Relaxed surfaces of MnLi2GaN4 (I-4)

Miller indices refer to the conventional cell with roughly a = 4.7 Å, c = 8.5 Å. A slab's termination, or an adsorbate's site, needn't be the most stable one. Unless it was free, the lattice is the bulk crystal's, which may come from another functional.

A (100) slab (5 Ga, 10 Li, 5 Mn and 20 N atoms), relaxed in r2SCAN with the first 16 atoms held:
40
Lattice="4.5754 0 0 0 8.3585 0 0 0 24.8061" pbc="T T F"
Mn 0 0 10.803
Ga 2.288 2.09 10.803
Li 0 4.179 10.803
Li 2.288 6.269 10.803
N 1.042 0.958 11.715
N 3.663 7.401 11.845
N 3.2 3.222 12.049
N 1.246 5.137 12.178
Li 2.288 0 13.091
Li 0 2.09 13.091
Mn 2.288 4.179 13.091
Ga 0 6.269 13.091
N 3.329 5.137 14.003
N 1.375 3.222 14.132
N 0.912 7.401 14.337
N 3.534 0.958 14.466
N 3.121 7.654 5.651
N 2.967 7.715 6.731
N 1.338 5.066 7.433
N 3.248 3.262 7.628
Mn 2.325 4.183 8.472
Li 0.009 2.239 8.64
Ga 0.297 5.893 8.728
Li 2.644 7.813 8.877
N 3.274 5.391 9.407
N 1.375 3.277 9.626
N 0.904 7.413 9.702
N 3.541 0.96 9.883
Li 4.56 4.166 15.224
Li 2.298 6.251 15.293
Mn 4.574 0.01 15.372
Ga 2.275 2.069 15.36
N 1.013 1.013 16.329
N 3.679 7.428 16.488
N 1.168 5.132 16.714
N 3.087 3.045 16.835
Li 2.07 8.093 17.279
Li 0.278 2.437 17.467
Mn 2.387 4.379 17.478
Ga 4.16 5.893 17.469

A (110) slab (8 Ga, 16 Li, 8 Mn and 32 N atoms), relaxed in r2SCAN:
64
Lattice="6.4706 0 0 0 8.3585 0 0 0 27.2211" pbc="T T F"
N 4.474 5.163 5.089
N 4.981 4.539 5.83
N 5.57 1.22 6.696
Mn 0.218 0.21 7.134
Li 5.923 3.111 7.162
N 6.335 7.202 8.05
Li 4.472 0.766 8.351
Ga 1.15 1.661 8.705
Li 1.584 6.482 8.84
N 0.331 3.333 8.858
N 3.307 7.487 8.899
Ga 4.889 6.478 8.965
N 4.996 5.076 10.135
N 1.782 0.948 10.327
Mn 0.048 4.219 10.274
Mn 3.203 0.02 10.391
N 4.587 1.014 10.388
N 1.35 5.293 10.422
Li 3.168 4.342 10.533
Li 6.418 0.153 10.695
N 6.415 3.26 11.636
N 3.166 7.389 11.74
Ga 4.844 2.154 11.927
Li 1.655 2.156 11.995
Li 4.853 6.213 11.993
Ga 1.592 6.296 12.039
N 3.341 3.29 12.191
N 0.04 7.374 12.266
N 5.09 1.02 13.47
Li 3.253 0.02 13.616
Mn 6.455 0.038 13.613
Mn 3.251 4.217 13.608
Li 6.452 4.199 13.605
N 1.843 5.153 13.553
N 1.392 0.974 13.668
N 4.616 5.199 13.752
N 3.195 3.195 14.955
N 6.365 7.469 15.03
Li 4.853 2.034 15.228
Ga 1.643 2.116 15.182
Li 1.58 6.335 15.226
Ga 4.862 6.333 15.294
N 0.07 3.21 15.481
N 3.291 7.439 15.585
Li 3.288 4.332 16.526
Li 0.067 0.163 16.688
N 1.885 1.114 16.799
Mn 0.033 4.199 16.83
N 5.119 5.193 16.833
Mn 3.187 0.04 16.947
N 1.453 5.127 16.894
N 4.71 0.896 17.086
Ga 4.816 2.298 18.256
N 6.399 3.308 18.322
Li 1.651 2.303 18.381
N 2.904 7.513 18.363
Ga 2.085 5.84 18.516
Li 5.234 4.945 18.87
N 3.371 3.023 19.171
Mn 3.017 4.389 20.087
Li 3.782 7.291 20.059
N 4.136 5.4 20.525
N 4.725 0.36 21.391
N 5.232 0.983 22.132

A (112) slab (4 Ga, 8 Li, 4 Mn and 16 N atoms), relaxed in r2SCAN with the first 12 atoms held:
32
Lattice="5.2852 0 0 0 6.4706 0 0 0 24.2922" pbc="T T F"
Mn 1.324 0 10.357
Ga 3.967 1.618 10.357
Li 1.324 3.235 10.357
Li 3.967 4.853 10.357
N 1.236 6.379 12.036
N 3.928 1.853 12.257
N 0.947 3.327 12.409
N 3.816 4.617 12.401
Li 4.629 0 12.915
Li 1.986 1.618 12.915
Mn 4.629 3.235 12.915
Ga 1.986 4.853 12.915
N 2.656 1.848 7.303
N 4.964 3.17 7.258
N 2.562 4.63 7.307
Li 0.747 1.647 7.794
Mn 3.351 3.187 7.796
Li 3.077 6.427 7.846
Ga 0.839 4.417 7.918
N 3.288 3.176 9.541
N 0.59 5.094 9.648
N 0.521 1.383 9.821
N 2.918 0.085 9.869
N 4.542 3.156 14.629
N 1.924 5.004 14.813
N 4.334 0.026 14.964
N 1.866 1.424 14.959
Ga 0.06 1.528 15.137
Li 2.664 3.215 15.31
Li 0.027 4.863 15.379
Mn 2.671 6.414 15.479
N 2.568 6.275 17.003

A (101) slab (3 Ga, 6 Li, 3 Mn and 12 N atoms), relaxed in r2SCAN with the first 8 atoms held:
24
Lattice="4.5754 0 0 -2.2877 4.7644 0 0 0 25.5737" pbc="T T F"
Li 0 1.469 11.153
N 3.2 0.031 11.787
Li 2.288 3.302 12.157
N 1.246 1.649 12.82
Mn 2.288 0.371 13.16
N -0.912 3.795 13.614
Ga 0 2.204 14.164
N 3.329 0.772 14.42
Li -0.018 3.465 7.408
N 3.128 2.249 7.761
Li -0.213 0.84 8.465
N 1.216 3.881 8.762
Mn 2.267 2.552 9.097
N 1.365 1.187 9.57
Ga -0.005 4.365 10.157
N -1.287 2.966 10.39
Li 2.302 4.021 15.105
N 0.898 2.655 15.797
Li 2.227 1.147 16.183
N -1.056 4.271 16.813
Mn -0.034 2.912 17.189
N 3.653 1.57 17.59
Ga 2.067 4.651 17.852
N 0.963 3.281 18.434
